Relaxed structures from a DFT study of gaseous RhCp(CO)(py); name: carbonyl(cyclopentadienyl)(pyridine)rhodium

They can include metastable forms and fragments. An ion may have rearranged or come apart. Learned potentials proposed many of the starting structures.

The neutral form of RhCp(CO)(py) (11 C, 10 H, 1 N, 1 O and 1 Rh atoms, singlet), relaxed in ωB97X-D3(BJ):
24
pbc="F F F"
Rh -1.11 0.544 0.029
C 0.008 2.261 1.088
C -1.131 2.8 0.465
C -2.273 2.102 1.001
C -1.83 1.263 2.088
C -0.425 1.308 2.094
H 1.043 2.542 0.893
H -1.15 3.558 -0.318
H -3.313 2.304 0.745
H -2.466 0.662 2.736
H 0.234 0.755 2.763
C -2.267 -0.196 -1.176
O -2.985 -0.679 -1.942
C 0.295 -2.096 -0.391
C 1.312 -2.984 -0.726
C 2.504 -2.481 -1.245
C 2.625 -1.103 -1.414
C 1.556 -0.285 -1.061
N 0.413 -0.77 -0.553
H -0.654 -2.439 0.025
H 1.163 -4.056 -0.577
H 3.323 -3.152 -1.517
H 3.534 -0.656 -1.821
H 1.595 0.798 -1.187

The cation of RhCp(CO)(py) (11 C, 10 H, 1 N, 1 O and 1 Rh atoms, charge +1, doublet), relaxed in ωB97X-D3(BJ):
24
pbc="F F F"
Rh -0.975 0.683 -0.057
C -1.663 1.151 2.028
C -0.264 1.41 1.892
C -0.084 2.476 0.947
C -1.361 2.792 0.414
C -2.338 1.957 1.068
H -2.121 0.414 2.687
H 0.527 0.931 2.47
H 0.862 2.933 0.657
H -1.571 3.544 -0.347
H -3.414 1.984 0.897
C -1.932 0.507 -1.726
O -2.525 0.48 -2.689
C 0.067 -2.042 -0.809
C 0.979 -3.065 -1.036
C 2.342 -2.785 -0.94
C 2.739 -1.487 -0.615
C 1.764 -0.523 -0.394
N 0.452 -0.795 -0.489
H -1.009 -2.219 -0.881
H 0.618 -4.064 -1.291
H 3.085 -3.566 -1.118
H 3.794 -1.218 -0.532
H 2.03 0.504 -0.138

The anion of RhCp(CO)(py) (11 C, 10 H, 1 N, 1 O and 1 Rh atoms, charge -1, doublet), relaxed in ωB97X-D3(BJ):
24
pbc="F F F"
Rh -1.124 0.587 -0.046
C 0.011 2.117 1.298
C -1.035 2.808 0.654
C -2.266 2.171 1.038
C -1.971 1.184 2.043
C -0.568 1.113 2.16
H 1.079 2.298 1.17
H -0.929 3.623 -0.063
H -3.265 2.481 0.728
H -2.698 0.56 2.563
H -0.007 0.417 2.784
C -2.116 -0.029 -1.42
O -2.74 -0.437 -2.312
C 0.447 -1.996 -0.08
C 1.453 -2.874 -0.397
C 2.526 -2.482 -1.257
C 2.452 -1.145 -1.758
C 1.417 -0.316 -1.404
N 0.398 -0.694 -0.547
H -0.38 -2.286 0.573
H 1.412 -3.885 0.025
H 3.334 -3.164 -1.53
H 3.22 -0.756 -2.437
H 1.348 0.706 -1.784

The neutral form of Rh(CO)(py) (6 C, 5 H, 1 N, 1 O and 1 Rh atoms, doublet), relaxed in ωB97X-D3(BJ):
14
pbc="F F F"
Rh -2.057 0.835 1.363
C -3.51 1.42 2.33
O -4.417 1.783 2.936
C -0.239 0.417 -1.078
C 0.842 -0.009 -1.843
C 1.85 -0.749 -1.226
C 1.734 -1.033 0.134
C 0.618 -0.568 0.822
N -0.352 0.144 0.23
H -1.051 0.999 -1.518
H 0.887 0.239 -2.905
H 2.714 -1.1 -1.797
H 2.496 -1.61 0.663
H 0.485 -0.766 1.888

The cation of Rh(CO)(py) (6 C, 5 H, 1 N, 1 O and 1 Rh atoms, charge +1, triplet), relaxed in ωB97X-D3(BJ):
14
pbc="F F F"
Rh -1.994 0.816 1.335
C -3.551 1.447 2.381
O -4.437 1.804 2.977
C -0.232 0.437 -1.079
C 0.844 0.008 -1.845
C 1.841 -0.753 -1.234
C 1.724 -1.057 0.123
C 0.617 -0.59 0.819
N -0.344 0.144 0.229
H -1.034 1.036 -1.52
H 0.894 0.27 -2.904
H 2.701 -1.106 -1.809
H 2.48 -1.649 0.643
H 0.488 -0.806 1.883

The anion of Rh(CO)(py) (6 C, 5 H, 1 N, 1 O and 1 Rh atoms, charge -1, singlet), relaxed in ωB97X-D3(BJ):
14
pbc="F F F"
Rh -1.298 1.151 1.042
C -3.052 0.831 0.741
O -4.15 0.568 0.423
C -0.092 0.969 -0.597
C 0.013 -0.324 -1.252
C 0.812 -1.301 -0.729
C 1.528 -1.042 0.484
C 1.408 0.205 1.056
N 0.717 1.252 0.521
H -0.31 1.832 -1.243
H -0.563 -0.492 -2.168
H 0.892 -2.278 -1.219
H 2.156 -1.806 0.952
H 1.94 0.435 1.99
